Relaxed structures from a DFT study of an adlayer of CH3CH(CH2)CH3 on Al-terminated θ-CuAl2(001)

They can include metastable forms and reference structures, such as a clean host or a free molecule. Learned potentials proposed many of the starting structures, and made any amorphous part.

A slab (Al64C36Cu24H81), relaxed in rev-vdW-DF2 with the first 48 atoms held:
205
Lattice="12.0884 0 0 0 12.0884 0 0 0 27.5" pbc="T T F"
Al 3.979 0.957 6
Al 10.023 0.957 6
Al 0.957 2.065 6
Al 7.001 2.065 6
Al 5.088 3.979 6
Al 11.132 3.979 6
Al 2.065 5.088 6
Al 8.11 5.088 6
Al 3.979 7.001 6
Al 10.023 7.001 6
Al 0.957 8.11 6
Al 7.001 8.11 6
Al 5.088 10.023 6
Al 11.132 10.023 6
Al 2.065 11.132 6
Al 8.11 11.132 6
Cu 0 0 7.218
Cu 6.044 0 7.218
Cu 3.022 3.022 7.218
Cu 9.066 3.022 7.218
Cu 0 6.044 7.218
Cu 6.044 6.044 7.218
Cu 3.022 9.066 7.218
Cu 9.066 9.066 7.218
Al 2.065 0.957 8.435
Al 8.11 0.957 8.435
Al 5.088 2.065 8.435
Al 11.132 2.065 8.435
Al 0.957 3.979 8.435
Al 7.001 3.979 8.435
Al 3.979 5.088 8.435
Al 10.023 5.088 8.435
Al 2.065 7.001 8.435
Al 8.11 7.001 8.435
Al 5.088 8.11 8.435
Al 11.132 8.11 8.435
Al 0.957 10.023 8.435
Al 7.001 10.023 8.435
Al 3.979 11.132 8.435
Al 10.023 11.132 8.435
Cu 0 0 9.653
Cu 6.044 0 9.653
Cu 3.022 3.022 9.653
Cu 9.066 3.022 9.653
Cu 0 6.044 9.653
Cu 6.044 6.044 9.653
Cu 3.022 9.066 9.653
Cu 9.066 9.066 9.653
Al 9.91 0.851 10.728
Al 6.951 2.036 10.722
Al 5.037 3.991 10.697
Al 3.979 6.944 10.719
Al 2.162 11.205 10.685
Al 2.073 5.043 10.788
Al 10.045 6.995 10.828
Al 0.938 8.172 10.766
Al 5.144 9.992 10.831
Al 11.083 10.084 10.844
Al 4.072 1.02 10.861
Al 0.94 2.133 10.857
Al 8.097 5.099 10.863
Al 7.093 8.069 10.944
Al 11.049 4.099 10.971
Al 8.066 11.057 11.033
Cu 12.066 0.036 12.131
Cu 8.916 3.019 12.068
Cu 0.104 6.117 12.074
Cu 3.074 9.045 12.072
Cu 6.033 5.921 12.211
Cu 9.166 9.067 12.216
Cu 6.025 11.99 12.22
Cu 3.115 3.01 12.274
Al 2.305 0.669 12.917
Al 11.05 2.129 12.854
Al 6.393 3.561 12.892
Al 2.369 6.816 12.923
Al 1.025 10.004 12.923
Al 5.201 8.117 12.954
Al 11.256 8.084 13.137
Al 8.498 6.687 13.17
Al 7.822 1.214 13.28
Al 1.24 4.288 13.354
Al 7.186 9.89 13.502
Al 4.196 10.781 13.488
Al 10.624 10.727 13.777
Al 4.741 1.547 13.949
Al 4.062 4.918 13.93
H 8.141 4.09 14.681
H 1.733 1.873 15.007
H 11.457 3.899 15.024
H 1.841 10.447 15.023
H 10.099 2.653 15.142
H 6.353 7.472 15.127
C 0.389 4.273 15.185
C 7.872 1.197 15.257
H 1.459 8.3 15.348
H 11.489 8.648 15.326
H 10.597 0.488 15.43
H 6.538 3.717 15.382
H 0.27 5.341 15.424
H 1.607 6.544 15.444
C 4.573 10.479 15.43
H 6.854 0.852 15.499
H 5.45 9.836 15.482
C 7.706 9.954 15.468
H 8.74 10.336 15.495
H 12.017 11.586 15.528
H 8.531 0.383 15.575
C 7.613 3.763 15.595
H 0.137 1.639 15.741
Al 9.668 6.525 15.691
C 10.923 11.554 15.671
H 5.561 5.492 15.771
H 4.125 6.471 15.824
H 4.899 11.456 15.802
C 1.145 2.024 15.929
H 3.626 2.504 15.876
C 4.471 5.422 15.882
H 3.427 8.81 15.911
H 7.098 10.744 15.927
C 4.548 1.909 15.989
C 1.479 7.455 16.047
H 8.586 8.147 16.022
C 8.2 2.447 16.081
C 11.11 7.908 16.054
C 2.149 10.507 16.085
H 5.337 2.655 16.165
C 9.692 2.677 16.169
C 6.529 7.726 16.184
C 1.092 3.497 16.303
H 7.769 4.553 16.345
C 3.494 9.842 16.288
H 2.194 11.579 16.316
H 2.124 3.878 16.357
C 7.675 8.699 16.357
H 9.914 3.663 16.59
H 5.588 8.099 16.607
H 1.595 1.407 16.715
H 6.769 6.792 16.71
H 2.37 7.541 16.667
H 10.447 8.531 16.681
H 1.351 10.05 16.676
H 10.224 1.924 16.755
C 0.212 7.408 16.896
H 3.79 0.183 17.032
H 7.81 2.26 17.098
H 3.79 3.847 17.224
H 0.056 6.354 17.164
C 10.675 11.263 17.19
H 6.309 12.02 17.175
C 4.405 1.053 17.278
C 4.172 4.867 17.306
H 10.713 10.172 17.33
H 8.462 11.461 17.293
H 2.175 5.719 17.622
C 0.48 3.646 17.708
H 6.225 4.194 17.721
H 10.541 5.351 17.746
C 9.642 5.986 17.676
H 11.57 3.199 17.764
C 3.809 9.753 17.794
H 0.704 11.574 17.803
C 9.365 11.757 17.827
C 5.729 0.555 17.863
H 9.355 0.761 17.933
H 10.012 6.987 17.949
C 7.842 8.974 17.856
H 0.398 4.695 18.02
H 4.844 9.433 17.982
H 11.726 0.867 18.101
H 2.745 2.233 18.136
C 3.148 5.663 18.112
H 0.551 9.209 18.133
H 8.852 9.311 18.119
C 11.777 11.857 18.094
H 6.356 1.411 18.16
C 5.429 4.8 18.171
C 0.36 8.134 18.242
H 7.136 9.757 18.177
H 8.355 3.48 18.339
H 5.813 5.816 18.34
H 3.509 6.69 18.293
H 3.136 9.036 18.29
H 3.667 10.721 18.297
C 3.675 1.747 18.443
H 7.624 8.069 18.438
H 1.103 3.142 18.462
H 7.682 5.893 18.63
C 8.715 5.588 18.845
H 1.188 7.702 18.826
H 11.532 8.027 18.845
H 9.292 11.35 18.848
H 5.545 12.048 18.771
H 4.311 2.5 18.929
H 2.998 5.188 19.096
H 11.619 11.52 19.132
H 3.42 0.995 19.21
C 8.717 4.093 19.168
H 5.205 4.376 19.163
H 9.739 3.758 19.416
H 8.076 3.884 20.039
H 9.139 7.43 19.979
C 9.157 6.338 20.114
H 10.187 6.051 20.386
H 8.504 6.091 20.966
